Relaxed surfaces of Ca5Ni9 (R3m)

Miller indices refer to the conventional cell with roughly a = 5.0 Å, c = 31.4 Å. A slab's termination, or an adsorbate's site, needn't be the most stable one. Unless it was free, the lattice is the bulk crystal's, which may come from another functional.

A (0001) slab (10 Ca and 18 Ni atoms, net moment 5.4 μB), relaxed in r2SCAN with the first 6 atoms held:
28
Lattice="4.9875 0 0 0 8.6387 0 0 0 25.4644" pbc="T T F"
Ca 0 2.88 12.219
Ca 2.494 7.199 12.219
Ni 0 0 12.742
Ni 2.494 4.319 12.742
Ca 2.494 1.44 13.213
Ca 0 5.759 13.213
Ca 0 0.019 7.891
Ni 2.494 1.324 8.825
Ca 0 3.175 8.856
Ni 0 5.902 8.928
Ca 2.494 6.775 8.919
Ni 1.22 0.717 10.647
Ni 3.767 0.717 10.647
Ni 2.494 2.891 10.649
Ni 0 7.256 10.731
Ni 1.249 5.006 10.752
Ni 3.739 5.006 10.752
Ni 1.236 7.893 14.726
Ni 3.751 7.893 14.726
Ni 0 1.475 14.767
Ni 1.233 3.6 14.826
Ni 3.755 3.6 14.826
Ni 2.494 5.745 14.808
Ca 2.494 1.043 16.527
Ni 0 0.149 16.603
Ca 0 6.03 16.585
Ni 2.494 4.179 16.683
Ca 0 2.878 17.616

A (0001) slab (5 Ca and 9 Ni atoms, net moment 2.6 μB), relaxed in r2SCAN with the first 6 atoms held:
14
Lattice="4.9875 0 0 -2.4938 4.3193 0 0 0 24.2761" pbc="T T F"
Ca 2.494 1.44 11.031
Ni 0 2.88 11.554
Ca 0 0 12.025
Ni -1.244 2.161 13.648
Ni 1.244 2.161 13.648
Ni 0 4.316 13.648
Ni 0 0 7.738
Ca 2.494 1.44 7.663
Ni 0 1.471 9.504
Ni -1.22 3.584 9.504
Ni 1.22 3.584 9.504
Ca 0 0 15.141
Ni 0 2.88 15.559
Ca 2.494 1.44 16.704

A (10-11) slab (15 Ca and 27 Ni atoms, net moment 7.9 μB), relaxed in r2SCAN with the first 16 atoms held:
42
Lattice="4.9875 0 0 -2.4938 10.5432 0 0 0 27.6335" pbc="T T F"
Ni 0 6.823 11.566
Ca 2.494 5.392 11.789
Ca 2.494 2.051 12.249
Ni 0 0.638 12.448
Ca 0 9.573 12.666
Ni 0 5.1 13.283
Ni 0 2.803 13.599
Ni -1.269 7.124 13.743
Ni 1.269 7.124 13.743
Ni 2.494 9.302 14.157
Ni 1.244 0.932 14.582
Ni 3.744 0.932 14.582
Ca 2.494 4.12 14.871
Ca 0 8.981 15.654
Ni 2.494 7.413 15.845
Ca 0 5.982 16.068
Ca 0 5.435 7.427
Ca 0 1.572 7.787
Ca 2.494 8.66 8.048
Ni 2.494 -0.001 8.379
Ni 2.494 4.521 8.991
Ni 2.494 2.199 9.285
Ni -1.239 6.5 9.541
Ni 1.239 6.5 9.541
Ni 0 8.629 9.746
Ni 1.205 0.371 10.285
Ni 3.783 0.371 10.285
Ca 0 3.58 10.459
Ca 2.494 8.438 11.28
Ca 0 2.679 16.565
Ni 2.494 1.217 16.685
Ca 2.494 10.155 16.997
Ni 2.494 5.679 17.555
Ni 2.494 3.397 17.889
Ni -1.258 7.689 18.017
Ni 1.258 7.689 18.017
Ni 0 9.905 18.492
Ni 1.274 1.486 18.748
Ni 3.713 1.486 18.748
Ca 0 4.959 19.274
Ni 0 8.043 19.891
Ca 2.494 9.488 20.182

A (10-17) slab (20 Ca and 36 Ni atoms, net moment 10 μB), relaxed in r2SCAN with the first 21 atoms held:
56
Lattice="4.9875 0 0 -2.4938 14.5142 0 0 0 27.1068" pbc="T T F"
Ni 0 7.03 11.35
Ca 0 0.579 11.608
Ni 2.494 10.56 11.982
Ni 2.494 1.982 12.255
Ca 2.494 6.006 12.375
Ca 0 3.796 12.506
Ni 0 14.069 12.602
Ni -1.269 8.556 12.932
Ni 1.269 8.556 12.932
Ca 0 11.183 13.38
Ca 2.494 12.898 13.726
Ni 0 6.65 13.753
Ni 1.25 1.051 14.152
Ni 3.738 1.051 14.152
Ni 2.494 10.029 14.459
Ca 2.494 3.578 14.717
Ni 0 13.559 15.09
Ni 0 4.982 15.363
Ca 0 9.005 15.483
Ca 2.494 6.795 15.614
Ni 0 2.554 15.71
Ca 2.494 6.733 7.396
Ni 0 0.505 7.928
Ca 0 12.146 8.066
Ni -1.25 9.393 8.16
Ni 1.25 9.393 8.16
Ca 0 3.391 8.408
Ni 2.494 4.124 8.528
Ni 0 7.496 8.938
Ni 2.494 13.318 9.279
Ca 2.494 0.877 9.362
Ni 2.494 10.998 9.483
Ni 1.207 5.565 9.865
Ni 3.781 5.565 9.865
Ca 2.494 8.135 10.29
Ca 0 9.952 10.595
Ni 2.494 3.674 10.742
Ni -1.203 12.53 11.044
Ni 1.203 12.53 11.044
Ni -1.218 11.629 16.156
Ni 1.218 11.629 16.156
Ca 2.494 14.196 16.487
Ca 2.494 1.469 16.801
Ni 2.494 9.803 16.857
Ni 1.213 4.059 17.229
Ni 3.775 4.059 17.229
Ni 0 13.157 17.619
Ni 0 2.159 18.143
Ni 2.494 5.717 18.187
Ni 2.494 8.017 18.207
Ca 0 9.9 18.516
Ca 0 6.256 18.749
Ni 1.263 0.301 18.956
Ni 3.725 0.301 18.956
Ca 2.494 12.259 18.992
Ca 2.494 3.008 19.669

A (10-14) slab (15 Ca and 27 Ni atoms, net moment 8.1 μB), relaxed in r2SCAN with the first 16 atoms held:
42
Lattice="4.9875 0 0 0 11.927 0 0 0 25.9252" pbc="T T F"
Ni 2.494 2.478 10.85
Ni 0 7.587 11.292
Ca 0 10.548 11.333
Ca 0 4.163 11.565
Ca 2.494 6.331 12.014
Ni 1.25 1.084 12.439
Ni 3.738 1.084 12.439
Ni 2.494 10.83 12.822
Ni 1.269 8.648 13.217
Ni 3.718 8.648 13.217
Ni 0 6.594 13.513
Ca 2.494 3.377 13.643
Ni 0 2.129 14.335
Ca 0 11.068 14.335
Ni 0 4.564 14.633
Ni 2.494 9.672 15.075
Ca 2.494 8.426 7.374
Ca 2.494 1.097 7.559
Ca 0 4.595 7.736
Ni 2.494 5.615 7.76
Ni 1.233 10.776 8.788
Ni 3.754 10.776 8.788
Ni 0 8.686 9.074
Ni 1.212 6.578 9.464
Ni 3.776 6.578 9.464
Ni 2.494 4.481 9.738
Ca 0 1.399 9.833
Ni 2.494 0.05 10.524
Ca 2.494 8.953 10.536
Ca 2.494 0.754 15.126
Ca 2.494 6.34 15.271
Ni 1.196 3.164 16.201
Ni 3.792 3.164 16.201
Ca 0 8.308 16.314
Ni 0 1.088 16.588
Ni 1.222 10.947 16.905
Ni 3.766 10.947 16.905
Ni 2.494 8.998 17.29
Ni 2.494 4.561 17.455
Ni 2.494 6.799 17.905
Ca 0 5.051 18.223
Ca 2.494 1.489 18.259
